Relaxed crystal structures

GaSe (P63/mmc), relaxed in optB88-vdW:
{"group": "P6_3/mmc", "cell": {"a": 3.817, "c": 16.179}, "sites": [["Ga", "4f", "1/3", "2/3", 0.1739], ["Se", "4f", "1/3", "2/3", 0.6009]]}
